Relaxed crystal structures

Cr2WSe5 (C2/m), relaxed in r2SCAN+rVV10:
{"group": "C2/m", "cell": {"a": 31.435, "b": 3.48, "c": 6.073, "beta": 94.03}, "sites": [["Cr", "4i", 0.0531, 0, 0.3521], ["Cr", "4i", 0.4464, 0, 0.1481], ["W", "4i", 0.2523, 0, 0.8131], ["Se", "2a", 0, 0, 0], ["Se", "2d", 0, 0.5, 0.5], ["Se", "4i", 0.0976, 0, 0.6992], ["Se", "4i", 0.1923, 0, 0.0706], ["Se", "4i", 0.2922, 0, 0.4313], ["Se", "4i", 0.4028, 0, 0.798]]}

Cr2WSe5 (P3m1), relaxed in r2SCAN+rVV10:
{"group": "P3m1", "cell": {"a": 3.458, "c": 15.749}, "sites": [["Se", "1a", 0, 0, 0], ["Cr", "1b", "1/3", "2/3", 0.1069], ["Se", "1c", "2/3", "1/3", 0.1956], ["Cr", "1c", "2/3", "1/3", 0.893], ["Se", "1b", "1/3", "2/3", 0.8043], ["Se", "1a", 0, 0, 0.3977], ["Se", "1a", 0, 0, 0.6024], ["W", "1b", "1/3", "2/3", 0.5]]}

Cr2WSe5 (P312), relaxed in r2SCAN+rVV10:
{"group": "P312", "cell": {"a": 6.443, "c": 18.893}, "sites": [["Cr", "1c", "1/3", "2/3", 0], ["Cr", "1e", "2/3", "1/3", 0], ["Se", "6l", 0.3515, 0.0002, 0.0788], ["Cr", "6l", 0.6688, 0.0011, 0.1616], ["Se", "2g", 0, 0, 0.2311], ["Se", "2h", "1/3", "2/3", 0.2277], ["Se", "2i", "2/3", "1/3", 0.2294], ["W", "1b", 0, 0, 0.5], ["W", "3k", 0.5006, 0.4994, 0.5], ["Se", "2h", "1/3", "2/3", 0.4111], ["Se", "6l", 0.8335, 0.1666, 0.4101]]}

Cr2WSe5 (C2/m), relaxed in r2SCAN+rVV10:
{"group": "C2/m", "cell": {"a": 30.753, "b": 3.444, "c": 6.102, "beta": 88.86}, "sites": [["Cr", "2a", 0, 0, 0], ["Cr", "2c", 0, 0, 0.5], ["Cr", "4i", 0.3959, 0, -0.0049], ["W", "4i", 0.213, 0, 0.9912], ["Se", "4i", 0.0658, 0, 0.2414], ["Se", "4i", 0.2675, 0, 0.2925], ["Se", "4i", 0.4636, 0, 0.2524], ["Se", "4i", 0.6695, 0, 0.2314], ["Se", "4i", 0.861, 0, 0.2312]]}

Cr2WSe5 (P-3), relaxed in r2SCAN+rVV10:
{"group": "P-3", "cell": {"a": 6.466, "c": 36.56}, "sites": [["Cr", "2d", "1/3", "2/3", 0], ["Se", "6g", 0.3451, 0, 0.0416], ["Cr", "2c", 0, 0, 0.0766], ["Cr", "2d", "1/3", "2/3", 0.0845], ["Cr", "2d", "2/3", "1/3", 0.0846], ["Se", "6g", 0.6823, -0.0001, 0.118], ["Cr", "2c", 0, 0, 0.1619], ["Se", "6g", 0.3233, 0.0011, 0.1995], ["Cr", "2c", 0, 0, 0.2435], ["Cr", "2d", "1/3", "2/3", 0.2361], ["Cr", "2d", "2/3", "1/3", 0.237], ["Se", "6g", 0.6532, -0.0027, 0.2734], ["Se", "2d", "1/3", "2/3", 0.363], ["Se", "6g", 0.8351, 0.1682, 0.3632], ["W", "2d", "2/3", "1/3", 0.4093], ["W", "6g", 0.1656, 0.8319, 0.4093], ["Se", "2d", "1/3", "2/3", 0.4556], ["Se", "6g", 0.8342, 0.1675, 0.4556]]}

Cr2WSe5 (P63), relaxed in r2SCAN+rVV10:
{"group": "P6_3", "cell": {"a": 6.436, "c": 37.814}, "sites": [["Cr", "2a", 0, 0, 0], ["Cr", "2a", 0, 0, 0.0818], ["Cr", "2b", "1/3", "2/3", 0], ["Cr", "2b", "1/3", "2/3", 0.0813], ["Cr", "2b", "1/3", "2/3", 0.5766], ["Cr", "6c", -0.0005, 0.6668, 0.4195], ["W", "2a", 0, 0, 0.2495], ["W", "6c", 0.0002, 0.4993, 0.7493], ["Se", "2a", 0, 0, 0.3855], ["Se", "2b", "1/3", "2/3", 0.2043], ["Se", "2b", "1/3", "2/3", 0.2938], ["Se", "2b", "1/3", "2/3", 0.3856], ["Se", "2b", "1/3", "2/3", 0.8856], ["Se", "6c", 0.0064, 0.3328, 0.0389], ["Se", "6c", 0.0083, 0.3437, 0.6136], ["Se", "6c", 0.0178, 0.6845, 0.961], ["Se", "6c", 0.1651, 0.832, 0.7046], ["Se", "6c", 0.166, 0.8326, 0.7944]]}
